Relaxed structures: Fm-3m Cu(110) on Pm-3m BaSnO3(110)

8 cells of Cu(110) on 3 of BaSnO3(110), with [001] along [1-11]; the film is strained by +0.0% and +0.0% in the plane and +0.2% along its normal. The learned potential PET-MAD placed the film on the substrate, for up to three pairs of terminations. DFT then relaxed up to 6 Å on each side of the interface, with the rest of the substrate held and the rest of the film rigid, and the same atoms of each slab alone.

The interface (Ba21Cu80O63Sn21), relaxed in r2SCAN+rVV10:
185
Lattice="4.1233 5.8312 0 -8.2465 5.8312 0 0 0 46.08" pbc="T T F"
O -6.184 4.471 6.787
O -2.061 4.47 6.787
O 2.063 4.471 6.787
Ba -4.122 5.684 7.796
Ba 0.001 5.684 7.796
Ba -4.122 11.515 7.796
O 0.001 2.621 7.939
O -4.122 8.452 7.939
O 0.001 8.452 7.939
Sn -2.06 2.974 8.037
Sn 2.063 2.974 8.037
Sn -2.06 8.805 8.037
O -6.185 7.136 9.235
O -2.061 7.136 9.235
O 2.062 7.136 9.235
O -2.065 4.23 9.608
O 2.058 4.23 9.608
O -2.065 10.061 9.608
O -0.001 0.017 10.867
Ba -0.002 2.889 10.917
Sn -6.185 5.826 10.871
O -4.124 5.848 10.867
Sn -2.062 5.826 10.871
O -0.001 5.848 10.867
Sn 2.061 5.826 10.871
Ba -4.126 8.72 10.917
Ba -0.003 8.72 10.917
O -2.062 1.458 12.34
O -6.185 4.373 12.34
O -2.062 4.373 12.34
O 2.062 4.373 12.34
O -6.185 7.289 12.34
O -2.062 7.289 12.34
Ba 0 0 13.797
O -4.123 2.916 13.797
Sn -2.062 2.916 13.797
O 0 2.916 13.797
Sn 2.062 2.916 13.797
Ba -4.123 5.831 13.797
Ba 0 5.831 13.797
O -4.123 8.747 13.797
Sn -2.062 8.747 13.797
O -2.062 1.458 15.255
O -6.185 4.373 15.255
O -2.062 4.373 15.255
O 2.062 4.373 15.255
O -6.185 7.289 15.255
O -2.062 7.289 15.255
O 0 0 16.713
Ba -4.123 2.916 16.713
Ba 0 2.916 16.713
Sn -6.185 5.831 16.713
O -4.123 5.831 16.713
Sn -2.062 5.831 16.713
O 0 5.831 16.713
Sn 2.062 5.831 16.713
Ba -4.123 8.747 16.713
O -2.062 1.458 18.171
O -6.185 4.373 18.171
O -2.062 4.373 18.171
O 2.062 4.373 18.171
O -6.185 7.289 18.171
O -2.062 7.289 18.171
Ba 0 0 19.629
O -4.123 2.916 19.629
Sn -2.062 2.916 19.629
O 0 2.916 19.629
Sn 2.062 2.916 19.629
Ba -4.123 5.831 19.629
Ba 0 5.831 19.629
O -4.123 8.747 19.629
Sn -2.062 8.747 19.629
O -2.062 1.458 21.086
O -6.185 4.373 21.086
O -2.062 4.373 21.086
O 2.062 4.373 21.086
O -6.185 7.289 21.086
O -2.062 7.289 21.086
Ba 0.031 2.896 22.534
Sn -6.183 5.828 22.547
O -4.115 5.821 22.543
Sn -2.052 5.833 22.526
Sn 2.067 5.818 22.536
O 0.001 5.88 22.531
Ba -4.142 8.745 22.561
Ba -0.002 8.739 22.551
O -4.116 11.621 22.551
O -2.034 4.336 23.919
O 1.989 4.332 23.929
O -6.187 7.294 23.958
O -6.122 4.412 24.125
O -2.07 7.221 24.104
O 2.116 7.195 24.086
Ba -4.114 5.856 25.336
O -4.151 8.751 25.287
O 0.003 2.847 25.415
Sn -2.047 2.945 25.416
Ba 0.009 5.747 25.366
Ba -8.204 5.841 25.42
O 0.071 8.656 25.376
Sn -6.165 8.772 25.491
Sn -2.056 8.72 25.581
O 2.078 4.619 26.712
O -1.972 4.481 26.752
O -6.152 7.13 26.755
Cu -1.031 3.281 28.146
Cu -0.944 7.707 28.139
Cu -2.935 9.123 28.137
Cu 1.195 6.237 28.22
Cu 1.043 1.867 28.283
Cu 3.155 4.674 28.284
Cu -3.073 4.816 28.275
Cu -5.161 6.285 28.268
Cu -0.949 1.142 29.425
Cu -3.043 2.542 29.397
Cu -5.079 4.071 29.422
Cu -7.19 5.441 29.433
Cu -0.922 5.539 29.407
Cu -3.017 6.965 29.408
Cu 1.06 4.019 29.474
Cu -5.051 8.415 29.505
Cu 1.111 1.831 30.706
Cu -0.97 3.312 30.65
Cu -3.013 4.752 30.684
Cu 3.155 4.778 30.707
Cu -5.076 6.208 30.693
Cu 1.118 6.213 30.689
Cu -0.961 7.692 30.652
Cu -3.008 9.134 30.665
Cu -0.953 1.124 31.949
Cu -3.011 2.566 31.93
Cu -5.081 4.02 31.947
Cu -0.952 5.493 31.93
Cu -3.006 6.942 31.932
Cu 1.104 4.022 31.963
Cu -7.132 5.485 31.956
Cu -5.074 8.407 31.97
Cu 1.107 1.839 33.22
Cu -0.949 3.3 33.201
Cu -3.018 4.756 33.205
Cu 3.179 4.76 33.215
Cu -5.061 6.207 33.204
Cu 1.105 6.218 33.208
Cu -0.946 7.668 33.199
Cu -3.015 9.128 33.203
Cu -0.95 1.11 34.476
Cu -3.011 2.568 34.476
Cu -5.073 4.026 34.476
Cu 1.112 4.026 34.476
Cu -7.135 5.484 34.476
Cu -0.95 5.484 34.476
Cu -3.011 6.941 34.476
Cu -5.073 8.399 34.476
Cu 1.112 1.839 35.713
Cu -0.95 3.296 35.713
Cu -3.011 4.754 35.713
Cu 3.174 4.754 35.713
Cu -5.073 6.212 35.713
Cu 1.112 6.212 35.713
Cu -0.95 7.67 35.713
Cu -3.011 9.127 35.713
Cu -0.948 1.109 36.948
Cu -3.01 2.566 36.948
Cu -5.071 4.024 36.948
Cu 1.114 4.024 36.948
Cu -7.133 5.482 36.948
Cu -0.948 5.482 36.948
Cu -3.01 6.94 36.948
Cu -5.071 8.398 36.948
Cu 1.113 1.835 38.245
Cu -0.949 3.293 38.245
Cu -3.01 4.75 38.245
Cu 3.174 4.75 38.245
Cu -5.072 6.208 38.245
Cu 1.113 6.208 38.245
Cu -0.949 7.666 38.245
Cu -3.01 9.124 38.245
Cu -0.95 1.105 39.379
Cu -3.012 2.563 39.379
Cu -5.073 4.021 39.379
Cu 1.111 4.021 39.379
Cu -7.135 5.479 39.379
Cu -0.95 5.479 39.379
Cu -3.012 6.937 39.379
Cu -5.073 8.394 39.379

The strained slab of Fm-3m Cu(110) alone (Cu80), relaxed in r2SCAN+rVV10:
80
Lattice="4.1233 5.8312 0 -8.2465 5.8312 0 0 0 25.6" pbc="T T F"
Cu 1.119 1.832 7.198
Cu -0.942 3.29 7.198
Cu -3.004 4.748 7.198
Cu 3.182 4.749 7.198
Cu -5.066 6.205 7.198
Cu 1.119 6.206 7.198
Cu -0.942 7.664 7.198
Cu -3.003 9.122 7.198
Cu -0.942 1.104 8.341
Cu -3.003 2.561 8.341
Cu -5.065 4.019 8.341
Cu 1.12 4.019 8.34
Cu -7.127 5.477 8.341
Cu -0.942 5.477 8.341
Cu -3.004 6.935 8.34
Cu -5.065 8.393 8.34
Cu 1.12 1.833 9.633
Cu -0.941 3.29 9.633
Cu -3.003 4.748 9.633
Cu 3.181 4.748 9.633
Cu -5.065 6.206 9.633
Cu 1.12 6.206 9.633
Cu -0.941 7.663 9.633
Cu -3.003 9.121 9.633
Cu -0.942 1.103 10.883
Cu -3.003 2.562 10.883
Cu -5.065 4.019 10.883
Cu 1.12 4.019 10.883
Cu -7.126 5.477 10.883
Cu -0.942 5.477 10.883
Cu -3.003 6.935 10.883
Cu -5.065 8.393 10.883
Cu 1.12 1.833 12.16
Cu -0.942 3.291 12.16
Cu -3.004 4.749 12.16
Cu 3.181 4.749 12.16
Cu -5.065 6.206 12.16
Cu 1.12 6.206 12.16
Cu -0.942 7.664 12.16
Cu -3.004 9.122 12.16
Cu -0.942 1.105 13.423
Cu -3.004 2.562 13.423
Cu -5.066 4.02 13.423
Cu 1.119 4.02 13.423
Cu -7.127 5.478 13.423
Cu -0.942 5.478 13.423
Cu -3.004 6.936 13.423
Cu -5.066 8.393 13.423
Cu 1.119 1.833 14.66
Cu -0.942 3.291 14.66
Cu -3.004 4.748 14.66
Cu 3.181 4.748 14.66
Cu -5.065 6.206 14.66
Cu 1.119 6.206 14.66
Cu -0.942 7.664 14.66
Cu -3.004 9.122 14.66
Cu -0.941 1.103 15.896
Cu -3.002 2.561 15.896
Cu -5.064 4.019 15.896
Cu 1.121 4.019 15.896
Cu -7.125 5.476 15.896
Cu -0.941 5.476 15.896
Cu -3.002 6.934 15.896
Cu -5.064 8.392 15.896
Cu 1.12 1.829 17.192
Cu -0.942 3.287 17.192
Cu -3.003 4.745 17.192
Cu 3.182 4.745 17.192
Cu -5.065 6.203 17.192
Cu 1.12 6.203 17.192
Cu -0.941 7.66 17.192
Cu -3.003 9.118 17.192
Cu -0.943 1.1 18.327
Cu -3.004 2.558 18.327
Cu -5.066 4.015 18.327
Cu 1.119 4.015 18.327
Cu -7.128 5.473 18.327
Cu -0.943 5.473 18.327
Cu -3.004 6.931 18.327
Cu -5.066 8.389 18.327
